Relaxed structures from a DFT study of a regular Si-O bond near the interface of nitrided SiO2 on 4H-SiC(11-20)

They can include metastable forms and reference structures, such as a clean host or a free molecule. Learned potentials proposed many of the starting structures, and made any amorphous part.

A reaction's end (C68H6N12O60Si107), relaxed in HSE06:
253
Lattice="10.6618 0 0 0 10.0772 0 0.2082 1.0451 27.3764" pbc="T T T"
Si 2.632 0.169 0.613
C 2.721 2.131 0.576
Si 8.011 0.403 0.742
Si 0.948 2.883 0.652
Si 9.952 5.388 0.692
Si 6.197 7.816 0.725
C 6.3 9.69 0.715
Si 6.261 2.853 0.798
Si 4.589 5.284 0.795
Si 0.94 7.842 0.788
N 7.845 2.15 0.925
N 0.873 4.644 0.866
N 6.209 4.603 0.912
N 4.628 7.034 0.923
N 10.016 7.136 0.916
N 1.006 9.604 0.866
C 0.037 2.128 2.141
C 8.932 4.669 2.131
C 3.617 9.658 2.137
Si 0.074 0.239 2.181
Si 5.373 0.264 2.21
Si 3.578 2.744 2.211
Si 8.908 2.777 2.186
C 3.579 4.641 2.23
Si 1.816 5.273 2.214
Si 7.163 5.284 2.208
C 1.877 7.153 2.233
C 7.207 7.171 2.16
Si 3.647 7.752 2.219
Si 8.982 7.798 2.193
C 8.961 9.701 2.166
C 5.342 2.146 2.256
Si 2.716 0.219 3.715
Si 8.067 0.25 3.739
C 2.688 2.118 3.732
Si 0.914 2.753 3.727
Si 9.82 5.285 3.731
Si 6.298 7.799 3.736
C 0.936 9.688 3.747
C 6.285 9.692 3.733
C 8.06 2.152 3.756
Si 6.268 2.768 3.768
C 0.931 4.646 3.754
C 6.283 4.662 3.765
Si 4.493 5.276 3.767
C 4.518 7.176 3.773
C 9.831 7.185 3.759
Si 0.956 7.795 3.763
Si 0.056 0.242 5.285
Si 5.39 0.242 5.272
C 0.045 2.135 5.277
C 5.376 2.136 5.289
Si 3.596 2.753 5.276
Si 8.935 2.765 5.291
C 3.601 4.643 5.291
C 8.937 4.654 5.277
Si 1.825 5.275 5.286
Si 7.163 5.286 5.292
C 1.84 7.173 5.294
C 7.175 7.18 5.276
Si 3.618 7.799 5.293
Si 8.948 7.803 5.293
C 3.611 9.688 5.265
C 8.942 9.691 5.278
C 2.711 2.135 6.817
C 8.043 2.142 6.826
Si 0.936 2.76 6.814
Si 6.266 2.765 6.82
C 0.939 4.648 6.819
C 6.272 4.654 6.824
Si 4.495 5.28 6.822
Si 9.829 5.285 6.818
C 4.501 7.176 6.827
C 9.834 7.178 6.83
Si 0.947 7.8 6.826
Si 6.277 7.803 6.808
C 0.943 9.689 6.826
C 6.273 9.691 6.807
Si 2.717 10.32 6.811
Si 8.05 10.324 6.813
C 5.375 2.141 8.346
C 7.168 7.179 8.335
C 8.94 9.691 8.348
Si 5.381 10.325 8.338
C 10.709 2.136 8.351
Si 3.6 2.762 8.358
Si 8.934 2.765 8.361
C 3.605 4.651 8.352
C 8.939 4.655 8.358
Si 1.829 5.281 8.35
Si 7.164 5.287 8.355
C 1.834 7.176 8.357
Si 3.609 7.802 8.359
Si 8.942 7.802 8.363
C 3.604 9.692 8.351
Si 10.715 10.321 8.365
C 2.707 2.137 9.901
C 8.041 2.146 9.898
Si 0.93 2.756 9.89
Si 6.263 2.769 9.877
C 0.939 4.646 9.878
C 6.275 4.657 9.888
Si 4.5 5.284 9.881
Si 9.828 5.284 9.9
C 4.501 7.181 9.895
C 9.834 7.179 9.907
Si 0.947 7.8 9.895
Si 6.279 7.806 9.863
C 0.942 9.687 9.914
C 6.272 9.695 9.862
Si 2.715 10.32 9.896
Si 8.051 10.326 9.879
C 10.703 2.128 11.424
C 5.374 2.152 11.401
Si 3.588 2.766 11.443
Si 8.924 2.767 11.443
C 3.622 4.657 11.41
C 8.938 4.662 11.449
Si 1.834 5.273 11.403
Si 7.161 5.29 11.426
C 1.826 7.178 11.423
C 7.17 7.186 11.38
Si 3.608 7.799 11.435
Si 8.953 7.809 11.448
C 3.599 9.696 11.437
C 8.933 9.701 11.413
Si 5.383 10.33 11.388
Si 10.713 10.307 11.465
C 0.939 4.63 12.926
Si 6.279 7.796 12.909
C 6.285 9.695 12.911
Si 8.049 10.347 12.944
C 2.666 2.14 13.031
C 8.013 2.158 13
Si 0.89 2.727 12.986
Si 6.248 2.775 12.95
C 6.291 4.66 13.004
Si 4.51 5.28 12.958
Si 9.853 5.304 12.983
C 4.526 7.165 12.984
Si 0.981 7.766 13.008
Si 2.697 10.331 12.988
C 9.855 7.199 13.053
C 0.944 9.666 13.077
N 5.238 2.113 14.223
N 7.254 7.133 14.18
N 10.566 2.017 14.29
N 3.558 4.589 14.261
N 2.003 7.028 14.264
N 8.969 9.679 14.274
Si 5.346 10.431 14.339
Si 1.946 5.265 14.362
Si 8.768 7.946 14.447
Si 3.672 2.848 14.458
Si 8.986 2.774 14.505
Si 7.265 5.398 14.465
Si 3.574 7.792 14.467
C 3.64 9.665 14.454
Si 10.571 10.357 14.525
C 9.052 4.686 14.58
H 3.144 10.029 15.362
O 1.129 4.622 15.631
O 6.326 10.065 15.564
H 8.401 2.261 15.761
O 6.47 4.963 15.804
O 4.173 7.331 15.902
O 3.215 2.505 16.003
Si 10.276 5.22 15.973
H 10.714 6.602 16.033
O 8.87 7.603 16.029
O 0.372 9.903 16.07
H 9.474 8.092 16.587
O 4.153 4.695 17.113
Si 6.339 10.057 17.149
Si 5.732 5.081 17.216
Si 3.347 3.328 17.41
O 9.69 4.767 17.425
Si 4.619 7.621 17.422
O 5.088 9.154 17.621
O 6.349 1.485 17.674
O 7.701 9.433 17.668
Si 0.509 9.99 17.704
O 5.817 6.594 17.763
O 1.915 3.535 18.106
O 0.373 1.441 18.16
O 6.405 4.045 18.251
O 1.918 9.43 18.258
O 4.228 2.555 18.541
O 3.409 7.357 18.458
O 10.031 9.121 18.488
Si 5.837 2.603 18.693
Si 9.927 4.929 19.014
Si 8.504 9.285 19.037
Si 0.989 2.622 19.063
O 0.448 6.006 19.308
Si 2.721 8.518 19.338
O 10.404 3.497 19.594
O 7.894 7.989 19.774
O 8.637 5.455 19.851
O 8.321 10.561 20.017
O 3.898 9.338 20.077
O 6.363 2.316 20.174
O 1.882 2.073 20.284
O 1.762 7.901 20.487
Si 0.659 6.759 20.73
Si 8.432 6.816 20.73
Si 7.221 1.204 20.971
O 9.891 7.359 21.206
O 6.142 10.151 21.428
Si 4.562 9.77 21.48
Si 2.376 1.807 21.781
O 3.767 1.019 21.913
O 1.035 5.7 21.9
O 7.46 6.577 21.989
O 8.04 1.971 22.138
O 1.184 0.964 22.492
O 4.33 8.558 22.52
O 2.659 3.155 22.635
O 9.666 4.133 22.673
O 6.99 4.21 22.961
Si 8.318 3.28 23.058
Si 0.183 5.159 23.172
Si 6.848 5.793 23.282
O 5.319 6.309 23.561
Si 4.948 7.882 23.843
O 10.21 6.38 23.989
O 6.398 8.533 24.066
Si 1.022 10.844 24.087
Si 2.323 3.389 24.2
O 1.209 4.536 24.24
O 1.897 9.586 24.548
O 10.135 10.731 24.452
O 8.578 2.785 24.582
O 7.717 5.995 24.642
O 1.655 2.06 24.826
O 7.561 10.522 25.027
O 3.599 3.749 25.104
Si 9.114 6.669 25.118
O 4.005 8.235 25.124
O 8.888 8.265 25.062
Si 8.89 1.334 25.208
Si 7.432 8.935 25.21
Si 2.85 9.174 25.782
Si 4.043 3.995 26.635
O 9.541 6.135 26.585
O 6.904 8.405 26.633
O 3.39 10.49 26.627
O 9.161 1.324 26.792
O 5.592 3.476 26.846
H 0.418 3.621 26.791
O 1.897 8.37 26.812
O 4.114 5.62 26.862
H 5.971 11.081 27.2
